Relaxed crystal structures

CsYS2 (R-3m), relaxed in r2SCAN+rVV10:
{"group": "R-3m", "cell": {"a": 4.063, "c": 24.054}, "sites": [["Cs", "3a", 0, 0, 0], ["Y", "3b", 0, 0, 0.5], ["S", "6c", 0, 0, 0.2277]]}

NaLaS2 (P63/mmc), relaxed in r2SCAN+rVV10:
{"group": "P6_3/mmc", "cell": {"a": 4.18, "c": 13.633}, "sites": [["Na", "2d", "1/3", "2/3", 0.75], ["La", "2a", 0, 0, 0], ["S", "4f", "1/3", "2/3", 0.116]]}

NaLaS2 (P-3m1), relaxed in r2SCAN+rVV10:
{"group": "P-3m1", "cell": {"a": 4.129, "c": 7.028}, "sites": [["La", "1a", 0, 0, 0], ["Na", "1b", 0, 0, 0.5], ["S", "2d", "1/3", "2/3", 0.2339]]}

NaLaS2 (P63mc), relaxed in r2SCAN+rVV10:
{"group": "P6_3mc", "cell": {"a": 4.167, "c": 13.614}, "sites": [["Na", "2b", "1/3", "2/3", 0.237], ["La", "2b", "1/3", "2/3", 0.4962], ["S", "2a", 0, 0, 0.114], ["S", "2b", "1/3", "2/3", 0.8779]]}

NaLaS2 (P-3m1), relaxed in r2SCAN+rVV10:
{"group": "P-3m1", "cell": {"a": 4.179, "c": 20.171}, "sites": [["Na", "1a", 0, 0, 0], ["Na", "2d", "1/3", "2/3", 0.6631], ["La", "1b", 0, 0, 0.5], ["La", "2d", "1/3", "2/3", 0.8367], ["S", "2d", "1/3", "2/3", 0.085], ["S", "2c", 0, 0, 0.2438], ["S", "2d", "1/3", "2/3", 0.4216]]}

NaLaS2 (P-3m1), relaxed in r2SCAN:
{"group": "P-3m1", "cell": {"a": 4.198, "c": 20.351}, "sites": [["Na", "1a", 0, 0, 0], ["Na", "2d", "1/3", "2/3", 0.6631], ["La", "1b", 0, 0, 0.5], ["La", "2d", "1/3", "2/3", 0.8367], ["S", "2d", "1/3", "2/3", 0.0857], ["S", "2c", 0, 0, 0.2429], ["S", "2d", "1/3", "2/3", 0.4224]]}

NaLaS2 (R3m), relaxed in r2SCAN+rVV10:
{"group": "R3m", "cell": {"a": 4.18, "c": 60.532}, "sites": [["La", "3a", 0, 0, 0], ["La", "3a", 0, 0, 0.7789], ["La", "3a", 0, 0, 0.2245], ["Na", "3a", 0, 0, 0.0581], ["Na", "3a", 0, 0, 0.8371], ["Na", "3a", 0, 0, 0.6125], ["S", "3a", 0, 0, 0.6933], ["S", "3a", 0, 0, 0.4193], ["S", "3a", 0, 0, 0.1388], ["S", "3a", 0, 0, 0.5315], ["S", "3a", 0, 0, 0.9171], ["S", "3a", 0, 0, 0.307]]}

NaLaS2 (R-3m), relaxed in r2SCAN+rVV10:
{"group": "R-3m", "cell": {"a": 4.189, "c": 60.575}, "sites": [["Na", "3a", 0, 0, 0], ["Na", "6c", 0, 0, 0.2229], ["La", "3b", 0, 0, 0.5], ["La", "6c", 0, 0, 0.3876], ["S", "6c", 0, 0, 0.0803], ["S", "6c", 0, 0, 0.1406], ["S", "6c", 0, 0, 0.3051]]}

LiLaS2 (P3m1), relaxed in r2SCAN:
{"group": "P3m1", "cell": {"a": 4.221, "c": 6.638}, "sites": [["La", "1a", 0, 0, 0], ["S", "1b", "1/3", "2/3", 0.2561], ["S", "1c", "2/3", "1/3", 0.7856], ["Li", "1c", "2/3", "1/3", 0.4266]]}

LiYSe2 (P3m1), relaxed in r2SCAN:
{"group": "P3m1", "cell": {"a": 4.113, "c": 6.917}, "sites": [["Y", "1a", 0, 0, 0], ["Se", "1b", "1/3", "2/3", 0.2498], ["Se", "1c", "2/3", "1/3", 0.7843], ["Li", "1c", "2/3", "1/3", 0.4217]]}

LiYSe2 (P63mc), relaxed in r2SCAN+rVV10:
{"group": "P6_3mc", "cell": {"a": 4.098, "c": 13.747}, "sites": [["Y", "2b", "1/3", "2/3", 0], ["Se", "2b", "1/3", "2/3", 0.6254], ["Se", "2a", 0, 0, 0.3916], ["Li", "2a", 0, 0, 0.2103]]}

KYSe2 (P63/mmc), relaxed in r2SCAN:
{"group": "P6_3/mmc", "cell": {"a": 4.189, "c": 15.32}, "sites": [["K", "2d", "1/3", "2/3", 0.75], ["Y", "2a", 0, 0, 0], ["Se", "4f", "1/3", "2/3", 0.1029]]}

FrYS2 (R-3m), relaxed in r2SCAN+rVV10:
{"group": "R-3m", "cell": {"a": 4.078, "c": 24.515}, "sites": [["Fr", "3a", 0, 0, 0], ["Y", "3b", 0, 0, 0.5], ["S", "6c", 0, 0, 0.2263]]}
